Relaxed surfaces of BaCu11Al2 (Ibam)

Miller indices refer to the conventional cell with roughly a = 8.3 Å, b = 8.3 Å, c = 11.7 Å. A slab's termination, or an adsorbate's site, needn't be the most stable one. Unless it was free, the lattice is the bulk crystal's, which may come from another functional.

A (001) slab with Ba2 beyond the crystal's formula (8 Al, 6 Ba and 44 Cu atoms), relaxed in r2SCAN:
58
Lattice="8.2509 0 0 0 8.3731 0 0 0 27.5142" pbc="T T F"
Ba 0 0 7.851
Ba 4.125 4.187 7.851
Cu 3.234 0.916 8.837
Cu 7.36 3.271 8.837
Cu 0.891 5.102 8.837
Cu 5.017 7.458 8.837
Cu 5.603 1.498 9.465
Cu 1.477 2.688 9.465
Cu 6.774 5.685 9.465
Cu 2.648 6.875 9.465
Cu 1.677 0.524 10.806
Al 7.708 1.74 10.803
Al 3.582 2.446 10.803
Cu 5.803 3.662 10.806
Cu 2.448 4.711 10.806
Al 4.669 5.927 10.803
Al 0.543 6.633 10.803
Cu 6.574 7.849 10.806
Cu 4.125 0 10.906
Cu 0 4.187 10.906
Cu 5.607 1.51 12.177
Cu 1.482 2.676 12.177
Cu 6.769 5.697 12.177
Cu 2.644 6.863 12.177
Cu 3.183 0.971 12.937
Cu 7.309 3.216 12.937
Cu 0.942 5.158 12.937
Cu 5.068 7.402 12.937
Ba 0 0 13.757
Ba 4.125 4.187 13.757
Cu 5.068 0.971 14.577
Cu 0.942 3.216 14.577
Cu 7.309 5.158 14.577
Cu 3.183 7.402 14.577
Cu 2.644 1.51 15.337
Cu 6.769 2.676 15.337
Cu 1.482 5.697 15.337
Cu 5.607 6.863 15.337
Cu 4.125 0 16.608
Cu 0 4.187 16.608
Cu 6.574 0.524 16.708
Al 0.543 1.74 16.711
Al 4.669 2.446 16.711
Cu 2.448 3.662 16.708
Cu 5.803 4.711 16.708
Al 3.582 5.927 16.711
Al 7.708 6.633 16.711
Cu 1.677 7.849 16.708
Cu 2.648 1.498 18.049
Cu 6.774 2.688 18.049
Cu 1.477 5.685 18.049
Cu 5.603 6.875 18.049
Cu 5.017 0.916 18.677
Cu 0.891 3.271 18.677
Cu 7.36 5.102 18.677
Cu 3.234 7.458 18.677
Ba 0 0 19.663
Ba 4.125 4.187 19.663

A (001) slab with Al4Ba3Cu9 beyond the crystal's formula (10 Al, 6 Ba and 42 Cu atoms), relaxed in r2SCAN:
58
Lattice="8.2509 0 0 0 8.3731 0 0 0 27.5142" pbc="T T F"
Ba 4.131 4.243 7.826
Ba 8.121 8.343 7.799
Al 3.237 0.828 8.637
Cu 7.354 3.263 8.837
Cu 0.878 5.085 8.832
Cu 5.025 7.433 8.832
Cu 1.497 2.66 9.41
Cu 2.624 6.872 9.441
Cu 5.568 1.512 9.455
Cu 6.769 5.673 9.484
Cu 1.679 0.522 10.775
Al 7.709 1.728 10.779
Al 3.587 2.462 10.815
Cu 5.807 3.663 10.814
Cu 2.443 4.71 10.782
Al 4.655 5.934 10.802
Al 0.537 6.636 10.79
Cu 6.561 7.851 10.804
Cu 4.107 0.015 10.908
Cu 0.008 4.174 10.903
Cu 5.615 1.515 12.187
Cu 1.48 2.669 12.154
Cu 6.768 5.693 12.175
Cu 2.634 6.857 12.181
Cu 3.173 0.982 12.95
Cu 7.317 3.218 12.936
Cu 0.942 5.152 12.936
Cu 5.06 7.407 12.935
Ba 4.125 4.188 13.764
Ba 0 8.372 13.75
Cu 5.059 0.969 14.578
Cu 0.953 3.205 14.565
Cu 7.316 5.152 14.58
Cu 3.184 7.408 14.578
Cu 6.761 2.672 15.327
Cu 1.491 5.703 15.333
Cu 5.608 6.867 15.339
Cu 2.646 1.518 15.36
Cu 4.117 0.013 16.611
Cu 0.018 4.171 16.607
Cu 6.569 0.523 16.701
Al 0.538 1.725 16.699
Al 4.667 2.459 16.736
Cu 2.446 3.665 16.739
Cu 5.816 4.709 16.71
Al 3.588 5.924 16.724
Al 7.721 6.625 16.713
Cu 1.683 7.85 16.732
Cu 5.608 6.886 18.031
Cu 2.629 1.526 18.104
Cu 6.809 2.674 18.06
Cu 1.502 5.688 18.073
Cu 5.022 0.923 18.677
Cu 7.351 5.126 18.682
Cu 3.247 7.475 18.683
Al 0.889 3.358 18.877
Ba 4.256 4.217 19.715
Ba 8.245 8.316 19.688

A (001) slab with Al6Ba3Cu7 beyond the crystal's formula (12 Al, 6 Ba and 40 Cu atoms), relaxed in r2SCAN:
58
Lattice="8.2509 0 0 0 8.3731 0 0 0 27.5142" pbc="T T F"
Ba 8.104 0.015 7.79
Ba 4.272 4.202 7.79
Al 3.244 0.795 8.669
Al 0.881 4.982 8.669
Cu 7.347 3.228 8.843
Cu 5.029 7.415 8.843
Cu 1.524 2.64 9.393
Cu 2.602 6.827 9.393
Cu 5.572 1.493 9.478
Cu 6.804 5.679 9.478
Cu 1.682 0.509 10.76
Al 7.722 1.722 10.782
Al 3.592 2.457 10.817
Cu 5.818 3.653 10.816
Cu 2.444 4.696 10.76
Al 4.654 5.908 10.782
Al 0.533 6.644 10.817
Cu 6.559 7.839 10.816
Cu 0.019 4.179 10.916
Cu 4.106 8.366 10.916
Cu 5.619 1.501 12.183
Cu 1.485 2.659 12.156
Cu 6.758 5.688 12.183
Cu 2.641 6.845 12.156
Cu 7.316 3.215 12.943
Cu 5.06 7.402 12.943
Cu 3.173 0.973 12.951
Cu 0.952 5.16 12.951
Ba 0.004 0 13.757
Ba 4.122 4.187 13.757
Cu 5.06 0.971 14.571
Cu 0.952 3.214 14.563
Cu 7.316 5.158 14.571
Cu 3.173 7.4 14.563
Cu 6.758 2.685 15.332
Cu 5.619 6.872 15.332
Cu 2.641 1.528 15.358
Cu 1.485 5.714 15.358
Cu 4.106 0.007 16.598
Cu 0.019 4.194 16.598
Cu 6.559 0.534 16.698
Al 0.533 1.73 16.698
Al 4.654 2.465 16.732
Cu 5.818 4.72 16.698
Al 3.592 5.916 16.698
Al 7.722 6.651 16.732
Cu 2.444 3.678 16.754
Cu 1.682 7.864 16.754
Cu 6.804 2.694 18.036
Cu 5.572 6.881 18.036
Cu 2.602 1.546 18.121
Cu 1.524 5.733 18.121
Cu 5.029 0.958 18.671
Cu 7.347 5.145 18.671
Al 0.881 3.391 18.845
Al 3.244 7.578 18.845
Ba 4.272 4.171 19.724
Ba 8.104 8.358 19.724

A (001) slab with Al2Ba5Cu9 beyond the crystal's formula (16 Al, 12 Ba and 86 Cu atoms), relaxed in r2SCAN:
114
Lattice="8.3731 0 0 0 16.5018 0 0 0 27.5142" pbc="T T F"
Ba 4.184 4.125 7.856
Ba 8.361 8.214 7.863
Ba 4.199 12.367 7.889
Ba 0.017 16.496 7.894
Cu 3.286 0.907 8.839
Cu 7.459 3.243 8.833
Cu 0.914 5.024 8.841
Cu 5.116 15.621 8.839
Cu 5.085 7.352 8.863
Cu 3.249 9.143 8.855
Cu 7.382 11.41 8.854
Cu 5.7 1.489 9.462
Cu 1.5 2.659 9.457
Cu 6.866 5.607 9.472
Cu 2.681 6.777 9.485
Cu 5.655 9.709 9.489
Cu 1.475 10.866 9.506
Cu 6.82 13.834 9.493
Cu 2.762 15.085 9.554
Al 1.75 0.562 10.8
Cu 7.855 1.687 10.805
Cu 3.668 2.466 10.807
Al 5.929 3.585 10.811
Al 2.441 4.677 10.816
Cu 4.705 5.803 10.822
Cu 0.517 6.576 10.822
Al 6.623 7.711 10.826
Al 1.731 8.781 10.827
Cu 7.84 9.926 10.823
Cu 3.658 10.722 10.799
Al 5.934 11.827 10.831
Cu 0.032 12.426 10.754
Al 2.406 12.946 10.756
Cu 4.693 14.048 10.816
Cu 0.551 14.821 10.775
Al 6.651 15.963 10.796
Cu 4.226 0.042 10.934
Cu 8.37 4.133 10.904
Cu 4.174 8.259 10.935
Cu 1.496 10.911 12.147
Cu 6.88 13.853 12.144
Cu 5.726 1.495 12.204
Cu 1.513 2.651 12.173
Cu 6.857 5.611 12.185
Cu 2.673 6.771 12.214
Cu 5.694 9.74 12.219
Cu 2.681 15.031 12.184
Cu 3.212 0.956 12.943
Cu 7.41 3.199 12.94
Cu 0.959 5.064 12.943
Cu 7.448 11.462 12.887
Cu 0.951 13.306 12.895
Cu 5.172 15.55 12.932
Cu 5.155 7.31 12.958
Cu 3.199 9.21 12.952
Ba 4.181 12.38 13.741
Ba 0.006 16.494 13.743
Ba 4.18 4.134 13.771
Ba 0.005 8.247 13.773
Cu 5.149 0.927 14.574
Cu 0.974 3.169 14.571
Cu 7.387 5.077 14.582
Cu 3.236 7.321 14.619
Cu 5.111 9.165 14.628
Cu 0.988 11.417 14.562
Cu 7.404 13.318 14.556
Cu 3.228 15.563 14.571
Cu 2.674 1.475 15.341
Cu 6.834 2.63 15.31
Cu 1.505 5.596 15.331
Cu 6.865 10.887 15.296
Cu 1.514 13.857 15.3
Cu 5.702 15.016 15.329
Cu 5.68 6.774 15.37
Cu 2.691 9.716 15.367
Cu 8.333 4.083 16.581
Cu 0.012 12.368 16.58
Cu 4.189 16.494 16.61
Al 6.631 0.54 16.703
Cu 0.519 1.66 16.707
Cu 4.704 2.439 16.709
Al 2.436 3.563 16.714
Al 5.908 4.664 16.718
Cu 3.636 5.806 16.74
Cu 7.867 6.579 16.698
Al 6.626 8.8 16.683
Cu 0.529 9.905 16.715
Cu 4.72 10.701 16.691
Al 2.456 11.846 16.687
Al 5.937 12.916 16.688
Cu 3.669 14.051 16.692
Cu 7.855 14.825 16.692
Al 1.745 15.95 16.699
Al 1.781 7.681 16.758
Cu 4.154 8.201 16.761
Cu 1.425 5.542 17.96
Cu 5.739 6.793 18.021
Cu 2.711 9.761 18.009
Cu 6.905 10.918 18.025
Cu 1.506 13.85 18.029
Cu 5.694 15.02 18.042
Cu 2.686 1.467 18.057
Cu 6.86 2.637 18.052
Cu 5.101 0.882 18.681
Cu 0.9 3.218 18.675
Cu 7.444 5.006 18.675
Cu 5.177 9.218 18.66
Cu 0.937 11.484 18.659
Cu 7.474 13.275 18.651
Cu 3.273 15.604 18.673
Ba 4.17 4.132 19.62
Ba 8.361 8.26 19.626
Ba 0.002 0 19.658
Ba 4.199 12.413 19.652

A (001) slab with Ba4Cu2 beyond the crystal's formula (16 Al, 12 Ba and 90 Cu atoms), relaxed in r2SCAN:
118
Lattice="8.3731 0 0 0 16.5018 0 0 0 29.1815" pbc="T T F"
Cu 7.506 3.253 8.079
Ba 4.175 4.134 8.634
Ba 0.017 16.488 8.633
Ba 8.367 8.24 8.679
Ba 4.191 12.38 8.684
Cu 0.95 3.234 9.635
Cu 7.448 5.054 9.647
Cu 5.107 0.882 9.653
Cu 3.274 7.371 9.688
Cu 5.107 9.149 9.686
Cu 0.919 11.486 9.673
Cu 7.46 13.264 9.67
Cu 3.274 15.605 9.669
Cu 2.698 1.473 10.303
Cu 6.862 2.633 10.289
Cu 1.508 5.615 10.325
Cu 5.684 6.785 10.32
Cu 2.691 9.734 10.313
Cu 6.878 10.901 10.303
Cu 1.503 13.853 10.295
Cu 5.691 15.022 10.295
Al 6.642 0.539 11.631
Cu 0.529 1.684 11.625
Cu 4.714 2.45 11.632
Al 2.447 3.581 11.619
Al 5.935 4.669 11.634
Cu 3.671 5.8 11.636
Cu 7.851 6.576 11.633
Al 1.738 7.716 11.643
Al 6.639 8.798 11.648
Cu 0.525 9.932 11.644
Cu 4.712 10.709 11.645
Al 2.448 11.839 11.642
Al 5.931 12.925 11.641
Cu 3.665 14.053 11.641
Cu 7.853 14.827 11.634
Al 1.74 15.962 11.631
Cu 4.194 0.002 11.729
Cu 0.007 4.131 11.726
Cu 0.004 12.382 11.743
Cu 4.192 8.258 11.754
Cu 2.677 1.482 13.006
Cu 6.865 2.642 12.992
Cu 1.519 5.61 13.02
Cu 5.701 6.769 13.021
Cu 2.675 9.736 13.021
Cu 6.865 10.9 13.013
Cu 1.513 13.864 13.014
Cu 5.7 15.023 13.01
Cu 5.158 0.943 13.767
Cu 0.968 3.183 13.763
Cu 7.409 5.064 13.767
Cu 3.219 7.312 13.77
Cu 5.163 9.201 13.783
Cu 0.972 11.436 13.776
Cu 7.403 13.322 13.772
Cu 3.222 15.564 13.765
Ba 0.002 0.001 14.585
Ba 4.187 4.13 14.584
Ba -0.001 8.247 14.598
Ba 4.184 12.375 14.596
Cu 3.214 0.94 15.406
Cu 7.396 3.176 15.398
Cu 0.968 5.064 15.411
Cu 5.15 7.312 15.414
Cu 3.218 9.193 15.419
Cu 7.402 11.433 15.414
Cu 0.965 13.314 15.417
Cu 5.157 15.556 15.41
Cu 5.695 1.477 16.168
Cu 1.511 2.641 16.161
Cu 6.859 5.608 16.16
Cu 2.668 6.766 16.161
Cu 5.695 9.735 16.19
Cu 1.51 10.894 16.175
Cu 6.86 13.855 16.171
Cu 2.674 15.014 16.167
Cu 8.368 4.118 17.427
Cu 4.183 16.497 17.439
Al 1.739 0.538 17.539
Cu 7.847 1.667 17.536
Cu 3.661 2.444 17.538
Al 5.92 3.579 17.534
Al 2.449 4.66 17.538
Cu 4.709 5.8 17.549
Cu 0.515 6.576 17.546
Al 6.624 7.707 17.548
Cu 4.18 8.246 17.456
Cu 7.845 9.927 17.55
Cu 8.366 12.374 17.452
Cu 4.707 14.051 17.548
Cu 0.521 14.825 17.54
Al 6.629 15.953 17.54
Al 1.739 8.796 17.563
Cu 3.658 10.693 17.556
Al 5.917 11.838 17.55
Al 2.447 12.916 17.551
Cu 5.682 1.476 18.879
Cu 1.495 2.642 18.869
Cu 6.875 5.591 18.861
Cu 2.678 6.761 18.856
Cu 5.698 9.743 18.892
Cu 1.488 10.903 18.879
Cu 6.869 13.856 18.887
Cu 2.683 15.025 18.886
Cu 3.267 0.89 19.508
Cu 7.453 3.227 19.496
Cu 0.913 5.005 19.494
Cu 5.111 7.322 19.534
Cu 3.236 9.142 19.547
Cu 7.453 11.494 19.529
Cu 0.912 13.273 19.512
Cu 5.1 15.614 19.511
Ba 4.192 4.136 20.503
Ba 0.012 8.242 20.548
Ba 4.17 12.39 20.549
Ba 8.369 16.498 20.497
Cu 5.053 9.123 21.103

A (001) slab with Al2Ba5Cu7 beyond the crystal's formula (16 Al, 12 Ba and 84 Cu atoms), relaxed in r2SCAN:
112
Lattice="8.3731 0 0 0 16.5018 0 0 0 27.5142" pbc="T T F"
Ba 0.002 0.029 7.896
Ba 4.174 4.128 7.863
Ba 8.363 8.223 7.932
Ba 4.195 12.374 7.948
Cu 3.275 0.906 8.844
Cu 7.454 3.245 8.836
Cu 5.1 15.622 8.836
Cu 0.914 5.022 8.855
Cu 5.094 7.346 8.891
Cu 3.272 9.124 8.886
Cu 5.685 1.493 9.469
Cu 1.495 2.657 9.464
Cu 6.87 5.604 9.482
Cu 2.686 6.764 9.514
Cu 6.797 13.907 9.544
Cu 2.746 15.078 9.545
Cu 5.625 9.666 9.59
Cu 1.576 10.834 9.568
Cu 0 12.375 10.597
Cu 0.537 14.796 10.742
Al 1.738 0.549 10.801
Cu 7.849 1.691 10.809
Cu 3.66 2.455 10.811
Al 5.921 3.584 10.816
Al 2.441 4.669 10.836
Cu 4.704 5.793 10.834
Cu 0.521 6.557 10.848
Al 6.637 7.703 10.846
Cu 7.835 9.952 10.782
Cu 3.705 10.735 10.834
Al 6.004 11.802 10.772
Al 2.371 12.947 10.758
Cu 4.67 14.016 10.811
Al 6.645 15.992 10.808
Cu 4.214 0.021 10.934
Cu 8.367 4.121 10.912
Al 1.72 8.754 10.851
Cu 4.157 8.227 10.993
Cu 1.491 10.911 12.128
Cu 6.887 13.844 12.112
Cu 5.713 1.492 12.201
Cu 1.509 2.64 12.179
Cu 6.858 5.603 12.19
Cu 5.705 9.733 12.245
Cu 2.666 15.019 12.185
Cu 2.661 6.755 12.27
Cu 0.919 13.283 12.848
Cu 3.213 0.952 12.937
Cu 7.404 3.193 12.949
Cu 7.467 11.472 12.858
Cu 5.177 15.539 12.926
Cu 0.945 5.048 12.953
Cu 5.17 7.296 12.988
Cu 3.184 9.215 12.975
Ba 4.193 12.373 13.721
Ba 0.006 16.493 13.736
Ba 4.18 4.134 13.778
Ba 8.366 8.255 13.793
Cu 1.002 11.412 14.539
Cu 7.389 13.331 14.527
Cu 5.156 0.933 14.565
Cu 0.974 3.174 14.577
Cu 7.382 5.088 14.588
Cu 3.241 15.579 14.561
Cu 3.268 7.344 14.666
Cu 5.092 9.156 14.656
Cu 1.526 13.872 15.244
Cu 2.678 1.485 15.335
Cu 6.847 2.633 15.313
Cu 1.521 5.608 15.329
Cu 6.855 10.894 15.269
Cu 5.702 15.025 15.324
Cu 5.673 6.784 15.402
Cu 2.696 9.716 15.387
Cu 0.03 12.4 16.521
Cu 4.193 0.005 16.602
Cu 8.346 4.105 16.58
Al 6.639 0.542 16.699
Cu 0.526 1.671 16.703
Cu 4.711 2.434 16.705
Al 2.448 3.576 16.713
Al 5.914 4.635 16.706
Cu 7.89 6.611 16.703
Al 6.555 8.825 16.742
Cu 0.481 9.892 16.68
Cu 4.724 10.675 16.733
Al 2.467 11.874 16.663
Al 5.923 12.924 16.668
Cu 3.665 14.07 16.666
Cu 7.855 14.834 16.68
Al 1.746 15.959 16.678
Cu 3.65 5.831 16.773
Al 1.815 7.681 16.756
Cu 4.187 8.252 16.917
Cu 2.61 9.793 17.946
Cu 6.935 10.961 17.924
Cu 6.875 2.633 18.045
Cu 1.441 5.549 17.969
Cu 5.763 6.72 17.971
Cu 1.501 13.863 18
Cu 5.69 15.023 18.033
Cu 2.691 1.469 18.051
Cu 0.914 11.503 18.628
Cu 7.466 13.281 18.623
Cu 5.106 0.88 18.679
Cu 0.912 3.22 18.67
Cu 7.459 5.005 18.678
Cu 3.273 15.605 18.659
Ba 4.184 4.096 19.618
Ba 8.365 8.254 19.567
Ba 4.197 12.405 19.582
Ba 0.012 16.499 19.651

A (001) slab with Al8Ba3Cu5 beyond the crystal's formula (14 Al, 6 Ba and 38 Cu atoms), relaxed in r2SCAN:
58
Lattice="8.2509 0 0 0 8.3731 0 0 0 27.5142" pbc="T T F"
Ba 8.228 0.058 7.737
Ba 4.253 4.14 7.784
Al 3.163 0.869 8.714
Al 0.89 5.002 8.677
Al 5.091 7.457 8.714
Cu 7.345 3.249 8.836
Cu 5.573 1.481 9.447
Cu 1.515 2.667 9.432
Cu 6.78 5.7 9.439
Cu 2.647 6.837 9.386
Cu 1.67 0.511 10.787
Al 7.705 1.732 10.762
Al 3.607 2.468 10.839
Cu 5.818 3.647 10.794
Cu 2.432 4.705 10.769
Al 4.636 5.875 10.83
Al 0.538 6.653 10.796
Cu 6.569 7.845 10.816
Cu 0.004 4.198 10.91
Cu 4.114 8.35 10.898
Cu 5.618 1.505 12.188
Cu 1.48 2.67 12.16
Cu 6.754 5.691 12.17
Cu 2.631 6.847 12.174
Cu 3.184 0.961 12.944
Cu 7.312 3.22 12.937
Cu 0.948 5.154 12.946
Cu 5.062 7.407 12.948
Ba 0.001 0.006 13.742
Ba 4.124 4.18 13.772
Cu 5.064 0.967 14.577
Cu 0.942 3.226 14.57
Cu 7.314 5.153 14.566
Cu 3.177 7.405 14.568
Cu 6.758 2.682 15.326
Cu 1.495 5.713 15.34
Cu 5.622 6.869 15.344
Cu 2.645 1.516 15.354
Cu 0.011 4.209 16.616
Cu 4.122 8.362 16.605
Cu 6.558 0.539 16.72
Al 0.518 1.719 16.675
Cu 2.455 3.675 16.727
Cu 5.808 4.715 16.698
Al 3.587 5.906 16.718
Al 7.74 6.684 16.684
Cu 1.693 7.855 16.746
Al 4.672 2.455 16.752
Cu 2.61 1.52 18.082
Cu 6.803 2.705 18.067
Cu 1.478 5.723 18.128
Cu 5.596 6.86 18.075
Cu 5.031 0.937 18.678
Al 0.963 3.317 18.801
Al 7.285 5.103 18.8
Al 3.236 7.558 18.837
Ba 8.123 0.047 19.73
Ba 4.149 4.129 19.778

A (001) slab with Al10Ba3Cu3 beyond the crystal's formula (16 Al, 6 Ba and 36 Cu atoms), relaxed in r2SCAN:
58
Lattice="8.2509 0 0 0 8.3731 0 0 0 27.5142" pbc="T T F"
Ba 0 0 7.727
Ba 4.125 4.187 7.727
Al 3.152 0.895 8.711
Al 7.277 3.292 8.711
Al 0.974 5.081 8.711
Al 5.099 7.478 8.711
Cu 5.589 1.51 9.422
Cu 1.464 2.677 9.422
Cu 6.787 5.696 9.422
Cu 2.661 6.864 9.422
Cu 1.679 0.52 10.787
Al 7.725 1.707 10.819
Al 3.6 2.479 10.819
Cu 5.805 3.666 10.787
Cu 2.446 4.707 10.787
Al 4.651 5.894 10.819
Al 0.526 6.666 10.819
Cu 6.571 7.853 10.787
Cu 4.125 0 10.891
Cu 0 4.187 10.891
Cu 5.623 1.517 12.181
Cu 1.498 2.67 12.181
Cu 6.753 5.703 12.181
Cu 2.628 6.856 12.181
Cu 3.189 0.955 12.938
Cu 7.314 3.232 12.938
Cu 0.936 5.141 12.938
Cu 5.062 7.419 12.938
Ba 0 0 13.757
Ba 4.125 4.187 13.757
Cu 5.062 0.955 14.577
Cu 0.936 3.232 14.577
Cu 7.314 5.141 14.577
Cu 3.189 7.419 14.577
Cu 2.628 1.517 15.333
Cu 6.753 2.67 15.333
Cu 1.498 5.703 15.333
Cu 5.623 6.856 15.333
Cu 4.125 0 16.624
Cu 0 4.187 16.624
Cu 6.571 0.52 16.727
Al 0.526 1.707 16.696
Al 4.651 2.479 16.696
Cu 2.446 3.666 16.727
Cu 5.805 4.707 16.727
Al 3.6 5.894 16.696
Al 7.725 6.666 16.696
Cu 1.679 7.853 16.727
Cu 2.661 1.51 18.092
Cu 6.787 2.677 18.092
Cu 1.464 5.696 18.092
Cu 5.589 6.864 18.092
Al 5.099 0.895 18.803
Al 0.974 3.292 18.803
Al 7.277 5.081 18.803
Al 3.152 7.478 18.803
Ba 0 0 19.787
Ba 4.125 4.187 19.787

A (001) slab with Ba4Cu4 beyond the crystal's formula (16 Al, 12 Ba and 92 Cu atoms), relaxed in r2SCAN:
120
Lattice="8.3731 0 0 0 16.5018 0 0 0 29.1815" pbc="T T F"
Cu 7.52 3.25 8.061
Cu 0.826 4.995 8.061
Ba 4.182 4.119 8.591
Ba 8.36 8.276 8.639
Ba 0.009 16.471 8.619
Ba 4.187 12.381 8.685
Cu 0.979 3.163 9.624
Cu 7.38 5.084 9.63
Cu 5.108 0.874 9.651
Cu 3.263 7.376 9.677
Cu 5.095 9.155 9.7
Cu 0.919 11.486 9.678
Cu 7.457 13.259 9.672
Cu 3.276 15.592 9.674
Cu 2.704 1.456 10.316
Cu 6.85 2.622 10.279
Cu 1.514 5.623 10.281
Cu 5.661 6.792 10.341
Cu 2.686 9.732 10.327
Cu 6.871 10.9 10.309
Cu 1.501 13.849 10.296
Cu 5.689 15.015 10.297
Al 6.638 0.534 11.628
Cu 0.526 1.672 11.623
Cu 4.708 2.444 11.631
Al 2.446 3.581 11.623
Al 5.92 4.664 11.629
Cu 3.657 5.802 11.638
Cu 7.842 6.57 11.636
Al 1.728 7.713 11.642
Al 6.637 8.791 11.647
Cu 0.521 9.929 11.65
Al 5.929 12.924 11.646
Cu 3.665 14.045 11.645
Cu 7.851 14.825 11.63
Al 1.739 15.956 11.632
Cu 8.37 4.121 11.683
Cu 4.708 10.709 11.653
Al 2.446 11.833 11.65
Cu 0.001 12.377 11.744
Cu 4.193 16.495 11.735
Cu 4.178 8.254 11.765
Cu 2.678 1.482 13.009
Cu 6.861 2.639 12.983
Cu 1.503 5.604 12.984
Cu 5.692 6.765 13.035
Cu 2.673 9.731 13.04
Cu 6.865 10.896 13.014
Cu 1.51 13.86 13.012
Cu 5.701 15.022 13.016
Cu 0.953 3.189 13.744
Cu 7.42 5.053 13.75
Cu 5.152 0.941 13.77
Cu 3.208 7.304 13.786
Cu 5.166 9.203 13.786
Cu 0.973 11.437 13.778
Cu 7.406 13.325 13.771
Cu 3.218 15.554 13.768
Ba 0 0.006 14.579
Ba 4.186 4.131 14.584
Ba 0 8.245 14.598
Ba 4.186 12.371 14.603
Cu 3.214 0.939 15.403
Cu 7.394 3.174 15.395
Cu 0.979 5.072 15.396
Cu 5.14 7.323 15.432
Cu 3.233 9.188 15.438
Cu 7.407 11.435 15.411
Cu 0.969 13.324 15.413
Cu 5.154 15.553 15.411
Cu 1.513 2.645 16.142
Cu 6.867 5.612 16.147
Cu 5.694 1.48 16.167
Cu 2.684 6.772 16.197
Cu 5.698 9.737 16.199
Cu 1.508 10.894 16.172
Cu 6.859 13.856 16.165
Cu 2.677 15.018 16.17
Cu 4.186 -0.001 17.437
Cu 0.008 4.122 17.417
Cu 8.366 12.383 17.447
Al 1.74 0.543 17.531
Cu 7.852 1.667 17.528
Cu 3.665 2.447 17.532
Al 5.922 3.585 17.534
Al 2.458 4.663 17.54
Cu 4.718 5.806 17.545
Cu 0.53 6.574 17.544
Cu 4.19 8.256 17.499
Cu 0.521 14.833 17.536
Al 6.631 15.954 17.536
Al 6.639 7.713 17.553
Al 1.741 8.796 17.558
Cu 7.851 9.932 17.551
Cu 3.66 10.704 17.559
Al 5.921 11.842 17.554
Al 2.448 12.922 17.55
Cu 4.708 14.054 17.552
Cu 6.899 5.584 18.841
Cu 5.688 1.477 18.873
Cu 1.501 2.644 18.854
Cu 2.672 6.753 18.9
Cu 5.71 9.754 18.902
Cu 1.482 10.92 18.866
Cu 6.871 13.863 18.885
Cu 2.685 15.029 18.885
Cu 3.268 0.89 19.503
Cu 7.464 3.221 19.482
Cu 0.923 5 19.505
Cu 7.452 11.503 19.53
Cu 0.91 13.286 19.507
Cu 5.103 15.619 19.51
Cu 5.179 7.292 19.551
Cu 3.207 9.213 19.558
Ba 4.199 4.1 20.542
Ba 8.372 16.497 20.497
Ba 0.005 8.257 20.591
Ba 4.178 12.407 20.562
Cu 3.36 7.382 21.121
Cu 5.04 9.126 21.121

A (001) slab with Ba4 beyond the crystal's formula (16 Al, 12 Ba and 88 Cu atoms), relaxed in r2SCAN:
116
Lattice="8.2509 0 0 0 16.7462 0 0 0 29.1815" pbc="T T F"
Cu 4.944 7.575 8.078
Ba 8.249 8.414 8.642
Ba 4.216 4.208 8.689
Ba 4.129 12.555 8.687
Ba 0.007 16.706 8.695
Cu 3.161 7.451 9.649
Cu 5.039 0.898 9.691
Cu 0.963 3.184 9.687
Cu 5.001 9.351 9.658
Cu 0.88 11.662 9.687
Cu 7.355 13.486 9.695
Cu 3.242 15.818 9.696
Cu 2.672 1.473 10.313
Cu 6.8 2.614 10.337
Cu 1.487 5.659 10.335
Cu 5.551 6.936 10.326
Cu 2.624 9.891 10.327
Cu 6.765 11.08 10.328
Cu 1.479 14.06 10.322
Cu 5.606 15.243 10.325
Al 4.668 2.455 11.633
Cu 2.443 3.658 11.641
Cu 8.198 4.212 11.586
Cu 5.81 4.73 11.606
Al 3.578 5.932 11.633
Al 7.67 6.598 11.575
Cu 1.63 7.847 11.606
Cu 6.556 8.896 11.631
Al 0.524 10.12 11.637
Cu 6.581 0.5 11.68
Al 0.552 1.732 11.666
Cu 4.069 8.395 11.746
Al 4.656 10.823 11.651
Cu 2.444 12.043 11.651
Cu 5.798 13.089 11.668
Al 3.586 14.299 11.661
Al 7.712 15.006 11.67
Cu 1.682 16.225 11.658
Cu 4.128 0.003 11.768
Cu 8.243 12.568 11.759
Cu 6.774 2.69 12.986
Cu 1.455 5.682 12.975
Cu 5.596 6.865 12.989
Cu 2.614 9.899 13.041
Cu 6.764 11.042 13.024
Cu 1.488 14.073 13.026
Cu 2.65 1.524 13.05
Cu 5.607 15.237 13.05
Cu 0.906 3.254 13.719
Cu 7.317 5.137 13.725
Cu 5.076 0.984 13.786
Cu 3.158 7.39 13.761
Cu 5.058 9.337 13.764
Cu 0.935 11.607 13.774
Cu 7.313 13.53 13.796
Cu 3.182 15.775 13.795
Ba 4.122 4.188 14.567
Ba 8.244 8.365 14.566
Ba 4.133 12.568 14.615
Ba 0.004 16.744 14.615
Cu 7.3 3.202 15.395
Cu 0.943 5.157 15.386
Cu 5.064 7.403 15.386
Cu 3.19 9.326 15.408
Cu 7.318 11.596 15.417
Cu 0.968 13.542 15.421
Cu 3.22 0.933 15.462
Cu 5.06 15.796 15.457
Cu 1.476 2.662 16.131
Cu 6.769 5.696 16.132
Cu 1.512 11.034 16.141
Cu 5.602 1.497 16.196
Cu 2.638 6.86 16.156
Cu 5.613 9.891 16.157
Cu 6.78 14.068 16.192
Cu 2.671 15.251 16.206
Cu 8.248 4.184 17.414
Cu 4.133 8.365 17.423
Cu 0.056 12.537 17.435
Cu 1.682 0.529 17.54
Al 7.709 1.732 17.548
Al 3.573 2.455 17.516
Cu 5.796 3.686 17.501
Cu 2.443 4.708 17.523
Al 4.664 5.927 17.512
Al 0.539 6.633 17.52
Cu 6.579 7.843 17.514
Cu 1.681 8.889 17.531
Al 7.72 10.11 17.531
Al 3.601 10.813 17.544
Al 0.547 15.001 17.548
Cu 5.82 12.037 17.55
Cu 2.495 13.086 17.575
Al 4.706 14.335 17.606
Cu 6.566 16.203 17.576
Cu 4.178 16.72 17.595
Cu 5.576 1.572 18.844
Cu 2.638 15.274 18.847
Cu 1.453 2.713 18.868
Cu 6.771 5.689 18.857
Cu 2.646 6.873 18.859
Cu 5.612 9.852 18.854
Cu 1.501 11.042 18.854
Cu 6.825 13.997 18.855
Cu 3.163 1.002 19.494
Cu 7.337 3.288 19.49
Cu 0.883 5.115 19.485
Cu 5.021 7.446 19.487
Cu 3.245 9.271 19.494
Cu 7.375 11.581 19.523
Cu 0.964 13.482 19.533
Ba 4.118 4.227 20.486
Ba 8.247 8.377 20.494
Ba 4.127 12.519 20.539
Ba 8.161 16.724 20.492
Cu 7.432 13.357 21.104
